Relaxed structures from a DFT study of As on Ge's site at the 90° Shockley partial in Ge (Fd-3m)

They can include metastable forms and reference structures, such as a clean host or a free molecule. Learned potentials proposed many of the starting structures, and made any amorphous part.

The defect in the dipole's cell (AsGe575, net moment 1 μB), relaxed in r2SCAN:
576
Lattice="19.6782 -19.7375 0.0104 21.9969 19.7375 -0.0297 0 0 16.0607" pbc="T T T"
Ge 20.506 -16.857 0.026
Ge 22.786 -16.02 0.021
Ge 15.731 -13.572 0.021
Ge 22.693 -13.563 0.015
Ge 18.051 -12.742 0.022
Ge 24.971 -12.699 0.009
Ge 11.009 -10.302 0.021
Ge 18.019 -10.273 0.014
Ge 24.94 -10.259 0.004
Ge 20.341 -9.453 0.01
Ge 20.372 -6.989 0.008
Ge 15.731 -6.16 0.004
Ge 22.697 -6.165 0.002
Ge 29.555 -6.218 0.007
Ge 8.613 -6.145 0.012
Ge 29.567 -3.783 0.004
Ge 8.53 -3.668 0.002
Ge 15.834 -3.689 0.003
Ge 22.802 -3.702 0
Ge 3.831 -2.877 0.025
Ge 18.206 -2.878 0
Ge 18.522 -0.425 0.007
Ge 38.32 -0.448 0.007
Ge 1.137 0.415 0.044
Ge 35.514 2.813 0.028
Ge 7.675 2.918 -0.001
Ge 21.152 2.872 -0.003
Ge 14.359 3.022 0.016
Ge 30.623 3.579 0.032
Ge 23.5 3.702 -0.006
Ge 37.823 3.697 0.009
Ge 16.662 3.767 0
Ge 30.651 6.083 0.011
Ge 16.721 6.204 0.002
Ge 23.61 6.163 -0.006
Ge 33.001 6.927 -0.003
Ge 19.026 7.011 -0.005
Ge 25.952 6.973 -0.003
Ge 25.983 9.443 -0.004
Ge 19.046 9.46 -0.002
Ge 14.457 10.259 0.017
Ge 21.351 10.282 -0.009
Ge 28.316 10.259 0.009
Ge 14.427 12.692 0.047
Ge 21.316 12.739 -0.009
Ge 28.29 12.738 -0.003
Ge 16.711 13.522 -0.011
Ge 23.621 13.564 -0.01
Ge 23.526 16.024 -0.008
Ge 18.9 16.829 -0.006
Ge 31.868 -3.024 0.11
Ge 3.502 -0.413 0.09
Ge 7.954 0.449 0.076
Ge 13.925 0.644 0.275
Ge 32.39 -0.684 0.555
Ge 11.607 0.651 1.308
As 34.678 -0.572 1.787
Ge 11.044 3.003 1.843
Ge 12.198 -6.083 1.946
Ge 12.234 -3.578 1.877
Ge 28.813 -0.454 1.943
Ge 24.342 0.405 1.93
Ge 8.718 7.069 1.938
Ge 17.049 -16.854 2.037
Ge 19.343 -16.015 2.035
Ge 19.236 -13.558 2.026
Ge 26.126 -13.526 2.001
Ge 14.506 -12.798 2.029
Ge 21.538 -12.732 2.02
Ge 14.502 -10.3 2.016
Ge 21.502 -10.275 2.015
Ge 28.377 -10.247 1.98
Ge 16.84 -9.465 2.024
Ge 30.691 -9.491 1.998
Ge 9.839 -9.439 2.029
Ge 23.804 -9.44 2.013
Ge 30.68 -7.071 2.001
Ge 16.874 -6.984 2.024
Ge 23.831 -6.988 2.009
Ge 9.844 -6.928 2.015
Ge 19.219 -6.17 2.018
Ge 26.14 -6.171 1.999
Ge 5.035 -3.688 2.039
Ge 19.326 -3.702 2.019
Ge 26.231 -3.717 1.999
Ge 35.19 -2.987 1.983
Ge 21.675 -2.875 2.005
Ge 28.544 -2.917 2.028
Ge 7.357 -2.826 2.047
Ge 14.678 -2.816 1.988
Ge 21.968 -0.419 1.985
Ge 17.492 0.425 2.036
Ge 39.386 0.421 2.015
Ge 4.267 2.887 2.022
Ge 17.72 2.882 2.012
Ge 24.659 2.859 1.988
Ge 34.176 3.519 2.028
Ge 27.054 3.642 1.982
Ge 20.041 3.708 2.006
Ge 6.512 3.769 1.984
Ge 13.273 3.9 1.997
Ge 34.163 6.045 2.004
Ge 27.13 6.125 1.992
Ge 20.146 6.166 2.002
Ge 13.3 6.306 2.008
Ge 29.492 6.918 2.034
Ge 15.609 7.038 2.01
Ge 22.466 6.995 2.001
Ge 29.508 9.424 2.014
Ge 15.61 9.466 2.02
Ge 22.5 9.457 2.002
Ge 17.901 10.288 2.005
Ge 24.822 10.28 2.001
Ge 17.863 12.733 2.004
Ge 24.796 12.747 2.002
Ge 20.155 13.553 2.001
Ge 27.117 13.58 2.005
Ge 20.059 16.001 1.999
Ge 22.335 16.847 1.998
Ge 22.029 19.31 2.012
Ge 32.969 -6.266 2.089
Ge 32.926 -3.836 2.136
Ge 15.178 -0.384 2.084
Ge 4.675 0.435 2.097
Ge 31.718 2.749 2.104
Ge 7.089 -0.354 2.202
Ge 31.119 0.334 2.381
Ge 11.742 -0.356 3.611
Ge 11.131 -2.764 3.912
Ge 27.669 0.377 3.923
Ge 35.912 0.364 3.896
Ge 9.889 3.856 3.864
Ge 9.875 6.28 3.921
Ge 20.516 -16.851 4.043
Ge 22.794 -16.01 4.039
Ge 15.735 -13.58 4.03
Ge 22.692 -13.559 4.029
Ge 18.054 -12.747 4.032
Ge 24.979 -12.728 4.019
Ge 11.007 -10.305 4.032
Ge 18.024 -10.281 4.026
Ge 24.939 -10.285 4.015
Ge 20.344 -9.459 4.022
Ge 27.231 -9.466 3.996
Ge 13.335 -9.43 4.014
Ge 20.376 -6.997 4.019
Ge 27.232 -7.039 4.005
Ge 13.351 -6.924 3.989
Ge 29.541 -6.308 4.006
Ge 22.695 -6.166 4.015
Ge 8.683 -6.057 4.033
Ge 15.713 -6.131 4.029
Ge 29.565 -3.903 4.015
Ge 22.799 -3.709 4.009
Ge 36.329 -3.725 4.03
Ge 15.788 -3.648 4.035
Ge 8.671 -3.534 4.027
Ge 3.802 -2.886 4.037
Ge 18.183 -2.863 4.028
Ge 25.12 -2.885 4.002
Ge 3.482 -0.422 4.046
Ge 25.353 -0.429 3.977
Ge 38.281 -0.438 4.007
Ge 1.156 0.424 4.027
Ge 20.872 0.417 4.028
Ge 28.165 2.808 4.028
Ge 35.508 2.821 4.01
Ge 14.295 2.91 3.98
Ge 21.165 2.873 4.009
Ge 7.624 3.017 4.019
Ge 16.607 3.714 4.014
Ge 23.515 3.699 3.996
Ge 37.822 3.69 4.006
Ge 16.699 6.168 4.015
Ge 23.622 6.166 4.001
Ge 32.999 6.922 4.017
Ge 19.008 6.988 4.008
Ge 25.968 6.979 3.997
Ge 12.162 7.076 4.012
Ge 19.035 9.441 4.007
Ge 12.154 9.495 4.017
Ge 26.002 9.459 4.002
Ge 14.467 10.255 4.033
Ge 21.34 10.271 4.01
Ge 28.341 10.294 4.012
Ge 21.307 12.727 4.01
Ge 28.338 12.791 4.007
Ge 16.713 13.557 4.009
Ge 23.61 13.554 4.007
Ge 23.506 16.011 4.006
Ge 18.92 16.847 4.008
Ge 18.5 -0.409 4.083
Ge 14.037 0.447 4.063
Ge 30.611 3.566 4.137
Ge 30.646 6.074 4.074
Ge 14.448 12.68 4.064
Ge 31.794 -3.006 4.173
Ge 8.053 0.629 4.306
Ge 31.25 -0.652 4.695
Ge 10.363 0.642 5.346
Ge 28.926 -0.643 5.734
Ge 10.924 2.984 5.872
Ge 19.23 -13.565 6.043
Ge 26.125 -13.51 6.042
Ge 14.555 -12.741 6.035
Ge 21.533 -12.74 6.039
Ge 14.527 -10.263 6.019
Ge 21.494 -10.283 6.033
Ge 28.385 -10.257 5.998
Ge 23.797 -9.456 6.023
Ge 30.685 -9.459 6.033
Ge 9.837 -9.445 6.04
Ge 16.86 -9.446 6.03
Ge 16.89 -6.977 6.025
Ge 23.816 -7.009 6.023
Ge 30.679 -7.038 6.038
Ge 9.843 -6.939 6.037
Ge 19.231 -6.166 6.025
Ge 26.121 -6.203 6.013
Ge 12.192 -6.091 6.013
Ge 26.181 -3.767 6.013
Ge 5.017 -3.71 6.033
Ge 19.34 -3.705 6.022
Ge 12.221 -3.587 5.987
Ge 28.484 -3.019 5.996
Ge 21.687 -2.873 6.018
Ge 35.173 -2.905 6.031
Ge 7.319 -2.823 6.024
Ge 21.983 -0.42 6.028
Ge 34.923 -0.438 5.961
Ge 24.317 0.423 6.003
Ge 39.417 0.424 6
Ge 4.273 2.899 6.036
Ge 17.706 2.875 6.024
Ge 24.635 2.875 6.015
Ge 13.234 3.745 5.997
Ge 20.037 3.7 6.014
Ge 27.008 3.684 6.012
Ge 34.317 3.669 6.038
Ge 6.522 3.793 6.047
Ge 34.232 6.143 6.022
Ge 13.269 6.191 6.003
Ge 20.143 6.163 6.015
Ge 27.111 6.154 6.016
Ge 8.733 7.048 5.956
Ge 15.575 6.995 6.023
Ge 22.468 6.984 6.011
Ge 29.466 6.959 6.047
Ge 15.594 9.436 6.037
Ge 22.499 9.447 6.014
Ge 29.498 9.449 6.028
Ge 17.892 10.263 6.011
Ge 24.821 10.265 6.012
Ge 17.864 12.71 6.006
Ge 24.79 12.732 6.012
Ge 20.151 13.555 6.017
Ge 27.108 13.561 6.013
Ge 20.064 16.01 6.02
Ge 22.346 16.852 6.018
Ge 22.084 19.321 6.022
Ge 17.03 -16.858 6.052
Ge 19.331 -16.024 6.051
Ge 32.979 -6.262 6.079
Ge 32.959 -3.841 6.129
Ge 14.632 -2.814 6.068
Ge 6.807 -0.384 6.135
Ge 4.505 0.431 6.08
Ge 17.321 0.43 6.093
Ge 31.994 2.801 6.129
Ge 14.895 -0.346 6.202
Ge 32.634 0.392 6.402
Ge 10.23 -0.389 7.625
Ge 27.938 0.344 7.831
Ge 10.852 -2.802 7.919
Ge 25.514 -0.432 7.947
Ge 36.045 0.384 7.949
Ge 9.891 3.842 7.914
Ge 22.699 -13.558 8.046
Ge 24.977 -12.692 8.041
Ge 18.022 -10.268 8.045
Ge 24.948 -10.25 8.034
Ge 13.344 -9.454 8.029
Ge 20.344 -9.449 8.041
Ge 27.249 -9.432 8.006
Ge 13.377 -6.965 8.004
Ge 20.373 -6.987 8.039
Ge 27.268 -6.993 8.02
Ge 15.731 -6.159 8.034
Ge 22.697 -6.163 8.032
Ge 29.575 -6.191 8.04
Ge 8.613 -6.144 8.043
Ge 36.325 -3.79 8.009
Ge 8.529 -3.668 8.033
Ge 15.833 -3.689 8.033
Ge 22.802 -3.701 8.03
Ge 29.609 -3.746 8.043
Ge 18.205 -2.878 8.03
Ge 25.133 -2.877 8.017
Ge 18.522 -0.425 8.037
Ge 38.351 -0.432 8.008
Ge 20.855 0.42 8.014
Ge 28.209 2.811 7.977
Ge 35.529 2.821 8.046
Ge 7.675 2.917 8.03
Ge 21.152 2.873 8.026
Ge 14.359 3.021 8.045
Ge 23.499 3.702 8.023
Ge 37.831 3.709 8.039
Ge 16.662 3.768 8.029
Ge 30.65 6.088 8.039
Ge 16.721 6.204 8.03
Ge 23.609 6.164 8.024
Ge 9.866 6.264 7.966
Ge 32.998 6.937 8.024
Ge 12.165 7.038 8.006
Ge 19.025 7.014 8.022
Ge 25.952 6.973 8.027
Ge 25.982 9.443 8.026
Ge 12.159 9.459 8.012
Ge 19.045 9.464 8.024
Ge 14.458 10.256 8.046
Ge 21.351 10.282 8.022
Ge 28.316 10.26 8.038
Ge 21.316 12.738 8.024
Ge 28.29 12.738 8.027
Ge 16.719 13.513 8.012
Ge 23.622 13.563 8.022
Ge 23.526 16.023 8.025
Ge 18.898 16.837 8.021
Ge 20.513 -16.853 8.061
Ge 22.793 -16.015 8.054
Ge 15.737 -13.562 8.051
Ge 18.056 -12.735 8.051
Ge 11.007 -10.295 8.051
Ge 3.833 -2.878 8.059
Ge 3.516 -0.413 8.134
Ge 1.161 0.42 8.094
Ge 7.951 0.449 8.11
Ge 30.622 3.585 8.059
Ge 14.433 12.688 8.077
Ge 31.92 -2.983 8.166
Ge 13.926 0.643 8.304
Ge 32.487 -0.64 8.68
Ge 11.607 0.65 9.337
Ge 34.785 -0.627 9.768
Ge 12.234 -3.577 9.908
Ge 11.045 3.002 9.873
Ge 26.126 -13.527 10.032
Ge 14.501 -10.298 10.046
Ge 21.502 -10.274 10.045
Ge 28.376 -10.249 10.01
Ge 30.689 -9.495 10.027
Ge 23.805 -9.439 10.043
Ge 30.681 -7.077 10.03
Ge 23.832 -6.988 10.039
Ge 9.845 -6.927 10.046
Ge 19.218 -6.17 10.048
Ge 26.141 -6.169 10.028
Ge 12.198 -6.082 9.977
Ge 19.324 -3.702 10.049
Ge 26.232 -3.716 10.027
Ge 35.217 -3.016 10.034
Ge 21.672 -2.874 10.034
Ge 14.678 -2.815 10.018
Ge 21.965 -0.419 10.015
Ge 28.794 -0.448 9.968
Ge 24.338 0.407 9.959
Ge 39.37 0.419 10.041
Ge 17.719 2.884 10.042
Ge 24.657 2.86 10.017
Ge 34.172 3.53 10.038
Ge 27.052 3.644 10.011
Ge 20.04 3.71 10.036
Ge 6.513 3.768 10.017
Ge 13.274 3.899 10.026
Ge 27.129 6.126 10.022
Ge 34.16 6.052 10.028
Ge 20.144 6.169 10.032
Ge 13.3 6.304 10.038
Ge 15.61 7.036 10.039
Ge 22.466 6.995 10.031
Ge 8.717 7.067 9.968
Ge 29.507 9.427 10.043
Ge 15.612 9.462 10.049
Ge 22.499 9.457 10.033
Ge 17.903 10.284 10.035
Ge 24.821 10.279 10.032
Ge 17.864 12.728 10.034
Ge 24.796 12.746 10.034
Ge 20.152 13.557 10.032
Ge 27.117 13.579 10.037
Ge 20.052 16.007 10.028
Ge 22.331 16.848 10.029
Ge 22.021 19.31 10.047
Ge 17.049 -16.854 10.065
Ge 19.343 -16.014 10.066
Ge 19.236 -13.557 10.056
Ge 14.504 -12.795 10.056
Ge 21.538 -12.732 10.051
Ge 16.84 -9.463 10.054
Ge 9.839 -9.437 10.06
Ge 16.874 -6.983 10.054
Ge 32.968 -6.283 10.121
Ge 5.036 -3.69 10.071
Ge 28.544 -2.911 10.058
Ge 7.358 -2.827 10.079
Ge 15.179 -0.384 10.114
Ge 4.681 0.435 10.138
Ge 17.493 0.426 10.066
Ge 31.708 2.762 10.133
Ge 4.269 2.886 10.055
Ge 29.49 6.923 10.062
Ge 32.954 -3.862 10.173
Ge 7.092 -0.356 10.24
Ge 31.089 0.353 10.396
Ge 11.743 -0.356 11.641
Ge 11.131 -2.764 11.943
Ge 35.758 0.351 11.878
Ge 9.89 3.854 11.895
Ge 24.977 -12.73 12.05
Ge 24.937 -10.286 12.046
Ge 27.229 -9.468 12.026
Ge 13.334 -9.43 12.044
Ge 20.374 -6.999 12.049
Ge 27.229 -7.041 12.034
Ge 13.351 -6.924 12.019
Ge 29.539 -6.311 12.033
Ge 22.693 -6.167 12.044
Ge 29.564 -3.907 12.04
Ge 22.795 -3.71 12.037
Ge 25.116 -2.885 12.028
Ge 25.347 -0.428 12.006
Ge 38.172 -0.439 11.988
Ge 27.662 0.378 11.957
Ge 35.487 2.823 12.02
Ge 14.295 2.91 12.011
Ge 21.165 2.874 12.039
Ge 16.607 3.714 12.045
Ge 23.515 3.698 12.027
Ge 37.809 3.684 12.031
Ge 16.699 6.168 12.047
Ge 23.622 6.166 12.032
Ge 9.874 6.277 11.951
Ge 32.998 6.92 12.047
Ge 19.008 6.989 12.04
Ge 25.968 6.978 12.028
Ge 12.161 7.071 12.042
Ge 19.034 9.442 12.04
Ge 12.152 9.489 12.046
Ge 26.002 9.458 12.033
Ge 21.339 10.272 12.041
Ge 28.341 10.293 12.043
Ge 21.304 12.729 12.04
Ge 28.339 12.79 12.038
Ge 23.608 13.554 12.039
Ge 23.503 16.012 12.036
Ge 18.897 16.847 12.034
Ge 20.513 -16.852 12.073
Ge 22.792 -16.011 12.07
Ge 15.727 -13.584 12.058
Ge 22.69 -13.561 12.059
Ge 18.047 -12.751 12.06
Ge 11.007 -10.306 12.062
Ge 18.02 -10.284 12.056
Ge 20.341 -9.461 12.052
Ge 8.683 -6.057 12.065
Ge 15.713 -6.13 12.06
Ge 36.328 -3.77 12.068
Ge 15.788 -3.648 12.065
Ge 8.672 -3.535 12.058
Ge 3.8 -2.887 12.068
Ge 18.182 -2.862 12.058
Ge 3.472 -0.423 12.081
Ge 18.501 -0.409 12.114
Ge 1.139 0.421 12.064
Ge 14.037 0.447 12.094
Ge 20.873 0.418 12.059
Ge 28.16 2.811 12.058
Ge 7.626 3.015 12.05
Ge 30.642 6.082 12.103
Ge 14.465 10.242 12.064
Ge 14.447 12.662 12.094
Ge 16.714 13.526 12.051
Ge 31.794 -3.011 12.187
Ge 30.6 3.58 12.163
Ge 8.06 0.628 12.338
Ge 31.226 -0.656 12.685
Ge 10.367 0.642 13.379
Ge 28.921 -0.653 13.762
Ge 10.926 2.984 13.904
Ge 14.526 -10.265 14.049
Ge 28.381 -10.262 14.028
Ge 26.116 -6.208 14.042
Ge 12.192 -6.092 14.044
Ge 26.171 -3.771 14.039
Ge 12.221 -3.588 14.018
Ge 28.471 -3.029 14.017
Ge 21.687 -2.874 14.048
Ge 35.154 -2.921 14.049
Ge 34.866 -0.459 13.997
Ge 24.319 0.421 14.037
Ge 39.322 0.406 14.011
Ge 24.635 2.874 14.046
Ge 13.236 3.746 14.028
Ge 20.037 3.7 14.045
Ge 27.008 3.684 14.045
Ge 13.269 6.191 14.035
Ge 20.143 6.163 14.046
Ge 27.111 6.154 14.048
Ge 8.732 7.044 13.986
Ge 22.468 6.984 14.042
Ge 22.499 9.446 14.044
Ge 24.822 10.265 14.043
Ge 17.863 12.702 14.048
Ge 24.79 12.732 14.041
Ge 20.146 13.557 14.046
Ge 27.108 13.56 14.044
Ge 20.058 16.014 14.043
Ge 22.339 16.852 14.046
Ge 22.023 19.318 14.038
Ge 17.014 -16.865 14.076
Ge 19.319 -16.032 14.078
Ge 19.221 -13.571 14.072
Ge 26.123 -13.513 14.072
Ge 14.552 -12.745 14.066
Ge 21.526 -12.746 14.068
Ge 21.489 -10.288 14.063
Ge 23.792 -9.461 14.053
Ge 30.681 -9.466 14.061
Ge 9.838 -9.448 14.072
Ge 16.859 -9.449 14.061
Ge 16.889 -6.979 14.055
Ge 23.811 -7.013 14.052
Ge 30.672 -7.047 14.065
Ge 9.845 -6.941 14.068
Ge 32.972 -6.276 14.103
Ge 19.231 -6.168 14.055
Ge 32.941 -3.859 14.148
Ge 5.018 -3.711 14.063
Ge 19.34 -3.706 14.052
Ge 7.319 -2.823 14.054
Ge 14.633 -2.814 14.099
Ge 21.985 -0.421 14.059
Ge 4.505 0.431 14.107
Ge 17.321 0.431 14.124
Ge 31.98 2.809 14.147
Ge 4.272 2.898 14.066
Ge 17.706 2.875 14.056
Ge 34.311 3.656 14.065
Ge 6.522 3.791 14.077
Ge 34.231 6.135 14.052
Ge 15.575 6.993 14.055
Ge 29.466 6.96 14.08
Ge 15.593 9.433 14.07
Ge 29.498 9.449 14.06
Ge 17.892 10.257 14.05
Ge 6.809 -0.385 14.164
Ge 14.895 -0.345 14.233
Ge 32.577 0.394 14.393
Ge 10.232 -0.389 15.655
Ge 10.852 -2.802 15.949
Ge 27.95 0.338 15.866
Ge 9.891 3.843 15.944
Ge 27.24 -9.445 16.036
Ge 13.377 -6.967 16.035
Ge 36.319 -3.773 16.03
Ge 25.134 -2.879 16.048
Ge 25.521 -0.434 15.98
Ge 20.857 0.419 16.046
Ge 35.999 0.361 15.991
Ge 28.21 2.807 16.01
Ge 9.866 6.264 15.996
Ge 12.165 7.039 16.037
Ge 12.158 9.46 16.042
Ge 13.345 -9.457 16.06
Ge 27.252 -7.01 16.05
